Relaxed structures from a DFT study of Ga on Ir's site at the coherent twin boundary on (111) in Ir (Fm-3m)

They can include metastable forms and reference structures, such as a clean host or a free molecule. Learned potentials proposed many of the starting structures, and made any amorphous part.

A guest at one site (GaIr191), relaxed in r2SCAN:
192
Lattice="8.1569 -4.7094 0 0 9.4187 0 0 0 35.5277" pbc="T T T"
Ir 4.078 -2.355 -0.003
Ir 6.797 -2.354 -0.003
Ir 2.719 0.001 -0.002
Ir 5.44 -0.001 0
Ir 1.36 2.354 -0.002
Ir 4.078 2.354 -0.002
Ir 6.798 2.355 -0.003
Ir -0.001 4.709 -0.003
Ir 2.719 4.711 0
Ir 5.439 4.709 -0.003
Ir 8.155 4.708 0
Ir 1.36 7.063 -0.003
Ir 5.438 -3.14 2.215
Ir 1.359 -0.784 2.215
Ir 4.079 -0.784 2.215
Ir 6.801 -0.787 2.226
Ir 0.001 1.569 2.215
Ir 2.719 1.57 2.223
Ir 5.437 1.569 2.215
Ir 1.361 3.924 2.215
Ir 4.077 3.924 2.215
Ir 6.794 3.922 2.226
Ir 0 6.279 2.215
Ir 2.719 6.283 2.226
Ir 6.8 -3.92 4.442
Ir 5.433 -1.57 4.442
Ir 8.151 -1.566 4.432
Ir 1.361 0.786 4.444
Ir 4.077 0.786 4.444
Ir 6.795 0.789 4.442
Ir 2.719 3.138 4.444
Ir 5.444 3.143 4.432
Ir 1.357 5.49 4.442
Ir 4.081 5.49 4.442
Ir 0.005 7.849 4.442
Ir 2.719 7.842 4.432
Ir 6.799 -2.352 6.651
Ir 0.006 0.004 6.654
Ir 2.719 0 6.656
Ir 5.431 0.004 6.654
Ir 8.156 -0.003 6.651
Ir 1.36 2.355 6.656
Ir 4.078 2.355 6.656
Ir 6.796 2.357 6.651
Ir 2.719 4.702 6.654
Ir 5.439 4.707 6.651
Ir 1.362 7.064 6.651
Ir 4.075 7.064 6.651
Ir 5.438 -3.14 8.878
Ir 8.153 -3.148 8.878
Ir 4.088 -0.784 8.878
Ir 6.799 -0.786 8.878
Ga 2.719 1.57 8.878
Ir 5.442 1.561 8.878
Ir 1.365 3.932 8.878
Ir 4.073 3.932 8.878
Ir 6.796 3.923 8.878
Ir 0 6.279 8.878
Ir 2.719 6.281 8.878
Ir 1.35 8.635 8.878
Ir 6.799 -2.352 11.106
Ir 0.006 0.004 11.103
Ir 2.719 0 11.1
Ir 5.431 0.004 11.103
Ir 8.156 -0.003 11.106
Ir 1.36 2.355 11.1
Ir 4.078 2.355 11.1
Ir 6.796 2.357 11.106
Ir 2.719 4.702 11.103
Ir 5.439 4.707 11.106
Ir 1.362 7.064 11.106
Ir 4.075 7.064 11.106
Ir 6.8 -3.92 13.315
Ir 5.433 -1.57 13.315
Ir 8.151 -1.566 13.325
Ir 1.361 0.786 13.312
Ir 4.077 0.786 13.312
Ir 6.795 0.789 13.315
Ir 2.719 3.138 13.312
Ir 5.444 3.143 13.325
Ir 1.357 5.49 13.315
Ir 4.081 5.49 13.315
Ir 0.005 7.849 13.315
Ir 2.719 7.842 13.325
Ir 5.438 -3.14 15.542
Ir 1.359 -0.784 15.542
Ir 4.079 -0.784 15.542
Ir 6.801 -0.787 15.531
Ir 0.001 1.569 15.542
Ir 2.719 1.57 15.534
Ir 5.437 1.569 15.542
Ir 1.361 3.924 15.542
Ir 4.077 3.924 15.542
Ir 6.794 3.922 15.531
Ir 0 6.279 15.542
Ir 2.719 6.283 15.531
Ir 4.078 -2.355 17.76
Ir 6.797 -2.354 17.76
Ir 2.719 0.001 17.759
Ir 5.44 -0.001 17.757
Ir 1.36 2.354 17.759
Ir 4.078 2.354 17.759
Ir 6.798 2.355 17.76
Ir -0.001 4.709 17.76
Ir 2.719 4.711 17.757
Ir 5.439 4.709 17.76
Ir 8.155 4.708 17.757
Ir 1.36 7.063 17.76
Ir 6.797 -3.924 19.979
Ir 2.719 -1.569 19.98
Ir 5.438 -1.57 19.979
Ir 1.361 0.786 19.981
Ir 4.077 0.786 19.981
Ir 6.798 0.785 19.979
Ir 0 3.139 19.98
Ir 2.719 3.138 19.981
Ir 5.438 3.139 19.98
Ir 1.359 5.494 19.979
Ir 4.079 5.494 19.979
Ir 0 7.849 19.979
Ir 5.438 -3.14 22.204
Ir 1.359 -0.785 22.204
Ir 4.079 -0.785 22.204
Ir 6.797 -0.785 22.202
Ir 0 1.57 22.204
Ir 2.719 1.57 22.204
Ir 5.438 1.57 22.204
Ir 1.359 3.925 22.204
Ir 4.079 3.925 22.204
Ir 6.798 3.925 22.202
Ir 0 6.279 22.204
Ir 2.719 6.279 22.202
Ir 4.078 -2.355 24.412
Ir 6.797 -2.354 24.412
Ir -0.001 0 24.413
Ir 2.719 0 24.412
Ir 5.439 0 24.413
Ir 1.36 2.355 24.412
Ir 4.078 2.355 24.412
Ir 6.797 2.355 24.412
Ir 0 4.709 24.412
Ir 2.719 4.71 24.413
Ir 5.438 4.709 24.412
Ir 1.36 7.064 24.412
Ir 6.797 -3.924 26.642
Ir 2.719 -1.57 26.642
Ir 5.438 -1.57 26.642
Ir 1.36 0.785 26.642
Ir 4.078 0.785 26.642
Ir 6.798 0.785 26.642
Ir 0 3.139 26.642
Ir 2.719 3.139 26.642
Ir 5.438 3.139 26.642
Ir 1.359 5.494 26.642
Ir 4.079 5.494 26.642
Ir 0 7.849 26.642
Ir 4.078 -2.355 28.872
Ir 6.797 -2.354 28.872
Ir -0.001 0 28.872
Ir 2.719 0 28.873
Ir 5.439 0 28.872
Ir 1.36 2.355 28.873
Ir 4.078 2.355 28.873
Ir 6.797 2.355 28.872
Ir 0 4.709 28.872
Ir 2.719 4.71 28.872
Ir 5.438 4.709 28.872
Ir 1.36 7.064 28.872
Ir 5.438 -3.14 31.081
Ir 1.359 -0.785 31.081
Ir 4.079 -0.785 31.081
Ir 6.797 -0.785 31.083
Ir 0 1.57 31.081
Ir 2.719 1.57 31.08
Ir 5.438 1.57 31.081
Ir 1.359 3.925 31.081
Ir 4.079 3.925 31.081
Ir 6.798 3.925 31.083
Ir 0 6.279 31.081
Ir 2.719 6.279 31.083
Ir 6.797 -3.924 33.306
Ir 2.719 -1.569 33.305
Ir 5.438 -1.57 33.306
Ir 1.361 0.786 33.303
Ir 4.077 0.786 33.303
Ir 6.798 0.785 33.306
Ir 0 3.139 33.305
Ir 2.719 3.138 33.303
Ir 5.438 3.139 33.305
Ir 1.359 5.494 33.306
Ir 4.079 5.494 33.306
Ir 0 7.849 33.306

A guest at one site (GaIr191), relaxed in r2SCAN:
192
Lattice="8.1569 -4.7094 0 0 9.4187 0 0 0 35.5277" pbc="T T T"
Ir 4.082 -2.357 0.006
Ir 0 0 -0.001
Ir 4.075 2.353 0.006
Ir 0 4.714 0.006
Ir 5.435 -3.138 2.21
Ir 1.358 -0.784 2.216
Ir 4.075 -0.781 2.219
Ir 6.796 -0.79 2.219
Ir 0 1.568 2.216
Ir 2.722 1.571 2.21
Ir 5.443 1.571 2.219
Ir 1.361 3.92 2.219
Ir 4.082 3.928 2.219
Ir 6.799 3.925 2.216
Ir 0 6.276 2.21
Ir 2.714 6.28 2.219
Ir 6.794 -3.923 4.432
Ir 2.713 -1.567 4.447
Ir 5.435 -1.571 4.442
Ir 1.363 0.787 4.432
Ir 4.079 0.788 4.442
Ir 6.8 0.783 4.442
Ir 0 3.133 4.447
Ir 2.722 3.139 4.442
Ir 5.443 3.143 4.447
Ir 1.357 5.492 4.442
Ir 4.078 5.497 4.442
Ir 0 7.845 4.432
Ir 6.801 -2.362 6.65
Ir 2.711 0 6.65
Ir 5.438 0 6.648
Ir 1.356 2.348 6.65
Ir 6.802 2.361 6.65
Ir 2.719 4.709 6.648
Ir 5.446 4.71 6.65
Ir 1.355 7.071 6.65
Ir 4.079 -2.355 6.652
Ga 0 0 6.663
Ir 4.078 2.354 6.652
Ir 0 4.71 6.652
Ir 5.443 -3.142 8.875
Ir 1.365 -0.788 8.881
Ir 4.078 -0.786 8.878
Ir 6.799 -0.785 8.878
Ir 0 1.576 8.881
Ir 2.714 1.567 8.875
Ir 5.437 1.571 8.878
Ir 1.358 3.924 8.878
Ir 4.079 3.923 8.878
Ir 6.792 3.921 8.881
Ir 0 6.285 8.875
Ir 2.72 6.281 8.878
Ir 4.078 -2.355 11.111
Ir 6.795 -2.355 11.109
Ir 0 0 11.088
Ir 2.72 0.003 11.109
Ir 5.438 0 11.107
Ir 1.362 2.354 11.109
Ir 4.078 2.355 11.111
Ir 6.799 2.352 11.109
Ir 0 4.709 11.111
Ir 2.719 4.709 11.107
Ir 5.437 4.712 11.109
Ir 1.358 7.062 11.109
Ir 6.799 -3.925 13.315
Ir 2.719 -1.57 13.318
Ir 5.439 -1.57 13.315
Ir 1.358 0.784 13.315
Ir 4.078 0.785 13.315
Ir 6.797 0.786 13.315
Ir 0 3.139 13.318
Ir 2.718 3.139 13.315
Ir 5.438 3.14 13.318
Ir 1.359 5.495 13.315
Ir 4.079 5.494 13.315
Ir 0 7.851 13.315
Ir 5.438 -3.139 15.54
Ir 1.359 -0.785 15.54
Ir 4.079 -0.785 15.54
Ir 6.797 -0.784 15.54
Ir 0 1.57 15.54
Ir 2.719 1.57 15.54
Ir 5.438 1.569 15.54
Ir 1.36 3.925 15.54
Ir 4.078 3.925 15.54
Ir 6.798 3.925 15.54
Ir 0 6.279 15.54
Ir 2.719 6.278 15.54
Ir 4.079 -2.355 17.759
Ir 6.798 -2.355 17.761
Ir 0 0 17.761
Ir 2.719 0 17.761
Ir 5.438 0 17.759
Ir 1.359 2.354 17.761
Ir 4.078 2.354 17.759
Ir 6.798 2.355 17.761
Ir 0 4.71 17.759
Ir 2.719 4.709 17.759
Ir 5.438 4.709 17.761
Ir 1.359 7.064 17.761
Ir 6.797 -3.924 19.981
Ir 2.719 -1.57 19.98
Ir 5.438 -1.569 19.98
Ir 1.36 0.785 19.981
Ir 4.079 0.785 19.98
Ir 6.797 0.785 19.98
Ir 0 3.14 19.98
Ir 2.719 3.14 19.98
Ir 5.438 3.139 19.98
Ir 1.36 5.494 19.98
Ir 4.078 5.494 19.98
Ir 0 7.849 19.981
Ir 5.438 -3.14 22.204
Ir 1.359 -0.785 22.204
Ir 4.079 -0.785 22.204
Ir 6.797 -0.785 22.204
Ir 0 1.569 22.204
Ir 2.719 1.57 22.204
Ir 5.438 1.57 22.204
Ir 1.359 3.925 22.204
Ir 4.078 3.924 22.204
Ir 6.798 3.925 22.204
Ir 0 6.279 22.204
Ir 2.719 6.279 22.204
Ir 4.078 -2.355 24.413
Ir 6.797 -2.354 24.413
Ir 0 0 24.412
Ir 2.719 0 24.413
Ir 5.438 0 24.413
Ir 1.36 2.355 24.413
Ir 4.078 2.355 24.413
Ir 6.797 2.354 24.413
Ir 0 4.709 24.413
Ir 2.719 4.709 24.413
Ir 5.438 4.709 24.413
Ir 1.36 7.064 24.413
Ir 6.798 -3.925 26.642
Ir 2.719 -1.57 26.642
Ir 5.438 -1.57 26.642
Ir 1.359 0.785 26.642
Ir 4.078 0.785 26.642
Ir 6.797 0.785 26.642
Ir 0 3.14 26.642
Ir 2.719 3.139 26.642
Ir 5.438 3.14 26.642
Ir 1.36 5.495 26.642
Ir 4.079 5.494 26.642
Ir 0 7.849 26.642
Ir 4.078 -2.354 28.873
Ir 6.797 -2.354 28.871
Ir 0 0 28.872
Ir 2.72 0 28.871
Ir 5.438 0 28.871
Ir 1.36 2.355 28.871
Ir 4.079 2.355 28.873
Ir 6.797 2.354 28.871
Ir 0 4.709 28.873
Ir 2.719 4.709 28.871
Ir 5.437 4.709 28.871
Ir 1.36 7.064 28.871
Ir 5.438 -3.14 31.081
Ir 1.358 -0.784 31.078
Ir 4.078 -0.785 31.082
Ir 6.797 -0.785 31.082
Ir 0 1.569 31.078
Ir 2.719 1.57 31.081
Ir 5.438 1.57 31.082
Ir 1.36 3.924 31.082
Ir 4.078 3.925 31.082
Ir 6.798 3.925 31.078
Ir 0 6.28 31.081
Ir 2.719 6.279 31.082
Ir 6.798 -3.925 33.304
Ir 2.72 -1.57 33.306
Ir 5.437 -1.57 33.304
Ir 1.359 0.785 33.304
Ir 4.079 0.786 33.304
Ir 6.798 0.784 33.304
Ir 0 3.141 33.306
Ir 2.72 3.139 33.304
Ir 5.437 3.139 33.306
Ir 1.359 5.494 33.304
Ir 4.078 5.495 33.304
Ir 0 7.849 33.304
Ir 6.798 -2.354 35.52
Ir 2.72 -0.001 35.52
Ir 5.438 0 35.523
Ir 1.359 2.356 35.52
Ir 6.796 2.355 35.52
Ir 2.719 4.709 35.523
Ir 5.437 4.708 35.52
Ir 1.361 7.064 35.52

A guest at one site (GaIr191), relaxed in r2SCAN:
192
Lattice="8.1569 -4.7094 0 0 9.4187 0 0 0 35.5277" pbc="T T T"
Ir 5.435 0.004 -0.001
Ir 8.155 -0.005 -0.001
Ir 6.802 2.355 -0.001
Ir 2.721 4.705 -0.001
Ir 5.441 4.713 -0.001
Ir 4.074 7.065 -0.001
Ir 5.438 -3.136 2.219
Ir 8.155 -3.138 2.21
Ir 4.073 -0.782 2.222
Ir 6.794 -0.787 2.219
Ir 2.721 1.571 2.21
Ir 5.438 1.573 2.219
Ir 1.359 3.919 2.222
Ir 4.082 3.923 2.219
Ir 6.802 3.927 2.222
Ir 0.003 6.277 2.219
Ir 2.716 6.277 2.219
Ir 1.359 8.632 2.21
Ir 6.802 -3.924 4.44
Ir 2.716 -1.566 4.44
Ir 5.437 -1.569 4.441
Ga 1.359 0.785 4.431
Ir 4.074 0.785 4.44
Ir 6.797 0.785 4.441
Ir 0.002 3.135 4.44
Ir 2.717 3.135 4.44
Ir 5.439 3.14 4.441
Ir 1.359 5.493 4.441
Ir 4.078 5.494 4.441
Ir 0.003 7.853 4.44
Ir 4.081 -2.353 6.647
Ir 6.803 -2.358 6.643
Ir 5.438 -0.004 6.647
Ir 4.073 2.352 6.643
Ir 6.794 2.357 6.647
Ir 0.003 4.711 6.647
Ir 2.716 4.711 6.647
Ir 5.438 4.706 6.647
Ir 1.359 7.07 6.643
Ir 0.004 0.002 6.654
Ir 2.715 0.002 6.654
Ir 1.359 2.35 6.654
Ir 8.155 -3.139 8.882
Ir 4.077 -0.784 8.887
Ir 6.802 -0.785 8.876
Ir 2.72 1.571 8.882
Ir 5.436 1.566 8.876
Ir 8.155 1.574 8.876
Ir 1.359 3.922 8.887
Ir 4.074 3.924 8.876
Ir 6.799 3.926 8.887
Ir 2.721 6.283 8.876
Ir 5.44 6.275 8.876
Ir 1.359 8.632 8.882
Ir 4.081 -2.354 11.107
Ir 6.797 -2.355 11.108
Ir 0 0 11.11
Ir 2.719 0 11.11
Ir 5.438 -0.002 11.107
Ir 1.359 2.355 11.11
Ir 4.079 2.355 11.108
Ir 6.795 2.356 11.107
Ir 0.002 4.711 11.107
Ir 2.717 4.711 11.107
Ir 5.438 4.707 11.107
Ir 1.359 7.064 11.108
Ir 6.797 -3.924 13.318
Ir 2.719 -1.57 13.318
Ir 5.438 -1.57 13.317
Ir 1.359 0.785 13.317
Ir 4.079 0.785 13.318
Ir 6.797 0.785 13.313
Ir 0 3.14 13.318
Ir 2.719 3.14 13.318
Ir 5.438 3.14 13.317
Ir 1.359 5.494 13.317
Ir 4.078 5.494 13.313
Ir 0 7.849 13.318
Ir 5.438 -3.139 15.54
Ir 1.359 -0.785 15.54
Ir 4.079 -0.785 15.54
Ir 6.797 -0.785 15.54
Ir 0 1.57 15.54
Ir 2.719 1.57 15.54
Ir 5.437 1.57 15.54
Ir 1.359 3.925 15.54
Ir 4.078 3.924 15.54
Ir 6.797 3.924 15.54
Ir 0 6.279 15.54
Ir 2.719 6.279 15.54
Ir 4.078 -2.355 17.76
Ir 6.797 -2.355 17.76
Ir 0 0 17.76
Ir 2.719 0 17.76
Ir 5.438 0 17.76
Ir 1.359 2.355 17.76
Ir 4.078 2.355 17.76
Ir 6.797 2.354 17.76
Ir 0 4.71 17.76
Ir 2.719 4.71 17.76
Ir 5.438 4.709 17.76
Ir 1.359 7.064 17.76
Ir 6.797 -3.924 19.98
Ir 2.719 -1.57 19.98
Ir 5.438 -1.57 19.981
Ir 1.359 0.785 19.982
Ir 4.078 0.785 19.98
Ir 6.797 0.785 19.98
Ir 0 3.139 19.98
Ir 2.719 3.139 19.98
Ir 5.438 3.14 19.981
Ir 1.359 5.494 19.981
Ir 4.078 5.494 19.98
Ir 0 7.849 19.98
Ir 5.438 -3.14 22.204
Ir 1.359 -0.785 22.204
Ir 4.079 -0.785 22.204
Ir 6.797 -0.785 22.204
Ir 0 1.57 22.204
Ir 2.719 1.57 22.204
Ir 5.438 1.57 22.204
Ir 1.359 3.925 22.204
Ir 4.079 3.924 22.204
Ir 6.797 3.924 22.204
Ir 0 6.279 22.204
Ir 2.719 6.279 22.204
Ir 4.078 -2.355 24.413
Ir 6.797 -2.354 24.413
Ir 0 0 24.412
Ir 2.719 0 24.412
Ir 5.438 0 24.413
Ir 1.359 2.354 24.412
Ir 4.079 2.355 24.413
Ir 6.797 2.355 24.413
Ir 0 4.709 24.413
Ir 2.719 4.709 24.413
Ir 5.438 4.709 24.413
Ir 1.359 7.064 24.413
Ir 6.797 -3.924 26.642
Ir 2.719 -1.57 26.642
Ir 5.437 -1.57 26.644
Ir 1.359 0.785 26.642
Ir 4.079 0.785 26.642
Ir 6.797 0.785 26.642
Ir 0 3.14 26.642
Ir 2.719 3.14 26.642
Ir 5.438 3.14 26.644
Ir 1.359 5.494 26.644
Ir 4.078 5.494 26.642
Ir 0 7.849 26.642
Ir 4.079 -2.355 28.873
Ir 6.798 -2.355 28.872
Ir 0.001 0 28.87
Ir 2.718 0 28.87
Ir 5.438 0 28.873
Ir 1.359 2.354 28.87
Ir 4.078 2.355 28.872
Ir 6.797 2.355 28.873
Ir 0 4.71 28.873
Ir 2.719 4.71 28.873
Ir 5.438 4.709 28.873
Ir 1.359 7.064 28.872
Ir 5.438 -3.139 31.08
Ir 1.359 -0.785 31.08
Ir 4.079 -0.785 31.082
Ir 6.797 -0.785 31.08
Ir 0 1.57 31.08
Ir 2.719 1.57 31.08
Ir 5.438 1.571 31.08
Ir 1.359 3.925 31.082
Ir 4.079 3.924 31.08
Ir 6.797 3.924 31.082
Ir 0 6.279 31.08
Ir 2.718 6.279 31.08
Ir 6.797 -3.925 33.3
Ir 2.72 -1.57 33.3
Ir 5.441 -1.572 33.312
Ir 1.359 0.785 33.306
Ir 4.079 0.784 33.3
Ir 6.797 0.785 33.304
Ir 0 3.14 33.3
Ir 2.719 3.14 33.3
Ir 5.434 3.138 33.312
Ir 1.359 5.498 33.312
Ir 4.078 5.494 33.304
Ir -0.001 7.849 33.3
Ir 6.794 -2.353 35.517
Ir 0.001 0.001 35.523
Ir 2.718 0.001 35.523
Ir 1.359 2.353 35.523
Ir 4.082 2.357 35.517
Ir 1.359 7.06 35.517

A guest at one site (GaIr191), relaxed in r2SCAN:
192
Lattice="8.1569 -4.7094 0 0 9.4187 0 0 0 35.5277" pbc="T T T"
Ir 6.797 -2.351 -0.002
Ir 0.006 0.003 0.003
Ir 5.432 0.003 0.003
Ir 8.154 -0.002 -0.002
Ir 6.798 2.358 -0.002
Ir 2.719 4.703 0.003
Ir 5.441 4.708 -0.002
Ir 1.363 7.062 -0.002
Ir 4.075 7.062 -0.002
Ir 5.438 -3.14 2.217
Ir 1.361 -0.781 2.216
Ir 4.077 -0.781 2.216
Ir 6.798 -0.785 2.217
Ir 0.004 1.569 2.216
Ga 2.719 1.57 2.217
Ir 5.433 1.569 2.216
Ir 1.362 3.921 2.216
Ir 4.076 3.921 2.216
Ir 6.797 3.924 2.217
Ir 0 6.279 2.217
Ir 2.719 6.279 2.217
Ir 2.719 -1.564 4.434
Ir 5.441 -1.568 4.439
Ir 1.357 0.783 4.447
Ir 4.081 0.783 4.447
Ir 6.797 0.781 4.439
Ir 0.005 3.136 4.434
Ir 2.719 3.143 4.447
Ir 5.433 3.136 4.434
Ir 8.154 3.142 4.439
Ir 1.363 5.496 4.439
Ir 4.075 5.496 4.439
Ir 6.798 5.491 4.439
Ir 4.08 -2.35 6.647
Ir 6.8 -2.359 6.647
Ir 6.794 2.351 6.647
Ir 0.005 4.709 6.647
Ir 5.433 4.709 6.647
Ir 1.358 7.069 6.647
Ir 2.719 0.002 6.65
Ir 5.443 -0.003 6.656
Ir 1.361 2.354 6.65
Ir 4.077 2.354 6.65
Ir 2.719 4.715 6.656
Ir 8.152 4.707 6.656
Ir 5.438 -3.14 8.879
Ir 1.36 -0.785 8.882
Ir 4.078 -0.785 8.882
Ir 6.793 -0.782 8.87
Ir 0 1.57 8.882
Ir 2.719 1.57 8.875
Ir 5.438 1.57 8.882
Ir 1.359 3.924 8.882
Ir 4.079 3.924 8.882
Ir 6.802 3.927 8.87
Ir 0 6.279 8.879
Ir 2.719 6.274 8.87
Ir 6.797 -2.353 11.107
Ir 0 0 11.109
Ir 2.719 -0.001 11.108
Ir 5.438 0 11.109
Ir 8.155 0 11.107
Ir 1.359 2.355 11.108
Ir 4.079 2.355 11.108
Ir 6.798 2.357 11.107
Ir 2.719 4.709 11.109
Ir 5.44 4.709 11.107
Ir 1.361 7.062 11.107
Ir 4.077 7.062 11.107
Ir 6.797 -3.925 13.317
Ir 2.719 -1.57 13.316
Ir 5.438 -1.57 13.317
Ir 1.359 0.785 13.317
Ir 4.079 0.785 13.317
Ir 6.798 0.785 13.317
Ir 0 3.14 13.316
Ir 2.719 3.14 13.317
Ir 5.438 3.14 13.316
Ir 1.36 5.495 13.317
Ir 4.078 5.495 13.317
Ir 0 7.849 13.317
Ir 5.438 -3.14 15.541
Ir 1.36 -0.785 15.541
Ir 4.078 -0.785 15.541
Ir 6.797 -0.785 15.539
Ir 0 1.57 15.541
Ir 2.719 1.57 15.539
Ir 5.438 1.57 15.541
Ir 1.359 3.924 15.541
Ir 4.079 3.924 15.541
Ir 6.798 3.925 15.539
Ir 0 6.279 15.541
Ir 2.719 6.279 15.539
Ir 4.078 -2.355 17.76
Ir 6.798 -2.355 17.76
Ir 0 0 17.761
Ir 2.719 0 17.761
Ir 5.438 0 17.761
Ir 1.36 2.355 17.761
Ir 4.078 2.355 17.761
Ir 6.797 2.355 17.76
Ir 0 4.709 17.76
Ir 2.719 4.71 17.761
Ir 5.438 4.709 17.76
Ir 1.36 7.064 17.76
Ir 6.797 -3.925 19.981
Ir 2.719 -1.57 19.981
Ir 5.438 -1.57 19.981
Ir 1.359 0.785 19.98
Ir 4.079 0.785 19.98
Ir 6.797 0.784 19.981
Ir 0 3.14 19.981
Ir 2.719 3.14 19.98
Ir 5.438 3.14 19.981
Ir 1.36 5.494 19.981
Ir 4.078 5.494 19.981
Ir 0 7.849 19.981
Ir 5.438 -3.14 22.204
Ir 1.36 -0.785 22.204
Ir 4.078 -0.785 22.204
Ir 6.797 -0.785 22.204
Ir 0 1.57 22.204
Ir 2.719 1.57 22.203
Ir 5.438 1.57 22.204
Ir 1.359 3.924 22.204
Ir 4.079 3.924 22.204
Ir 6.797 3.925 22.204
Ir 0 6.279 22.204
Ir 2.719 6.279 22.204
Ir 4.079 -2.355 24.413
Ir 6.797 -2.355 24.413
Ir 0 0 24.413
Ir 2.719 0 24.412
Ir 5.438 0 24.413
Ir 1.359 2.355 24.412
Ir 4.078 2.355 24.412
Ir 6.798 2.355 24.413
Ir 0 4.71 24.413
Ir 2.719 4.71 24.413
Ir 5.438 4.71 24.413
Ir 1.359 7.064 24.413
Ir 6.797 -3.924 26.643
Ir 2.719 -1.569 26.643
Ir 5.438 -1.57 26.643
Ir 1.36 0.785 26.64
Ir 4.078 0.785 26.64
Ir 6.797 0.785 26.643
Ir 0.001 3.139 26.643
Ir 2.719 3.139 26.64
Ir 5.437 3.139 26.643
Ir 1.359 5.494 26.643
Ir 4.079 5.494 26.643
Ir 0 7.849 26.643
Ir 4.078 -2.355 28.872
Ir 6.797 -2.354 28.872
Ir 2.719 0.001 28.872
Ir 5.44 -0.001 28.874
Ir 1.36 2.354 28.872
Ir 4.078 2.354 28.872
Ir 6.798 2.355 28.872
Ir -0.001 4.709 28.872
Ir 2.719 4.711 28.874
Ir 5.439 4.709 28.872
Ir 8.155 4.708 28.874
Ir 1.36 7.064 28.872
Ir 5.438 -3.14 31.08
Ir 1.359 -0.785 31.077
Ir 4.079 -0.785 31.077
Ir 6.801 -0.787 31.089
Ir 0 1.569 31.077
Ir 2.719 1.57 31.083
Ir 5.438 1.569 31.077
Ir 1.36 3.925 31.077
Ir 4.078 3.925 31.077
Ir 6.794 3.922 31.089
Ir 0 6.279 31.08
Ir 2.719 6.284 31.089
Ir 6.801 -3.92 33.306
Ir 5.433 -1.569 33.306
Ir 8.154 -1.568 33.296
Ir 1.361 0.786 33.303
Ir 4.077 0.786 33.303
Ir 6.794 0.789 33.306
Ir 2.719 3.138 33.303
Ir 5.441 3.141 33.296
Ir 1.357 5.489 33.306
Ir 4.081 5.489 33.306
Ir 0.005 7.85 33.306
Ir 2.719 7.845 33.296
Ir 2.719 -0.002 35.517
Ir 1.358 2.356 35.517
Ir 4.08 2.356 35.517
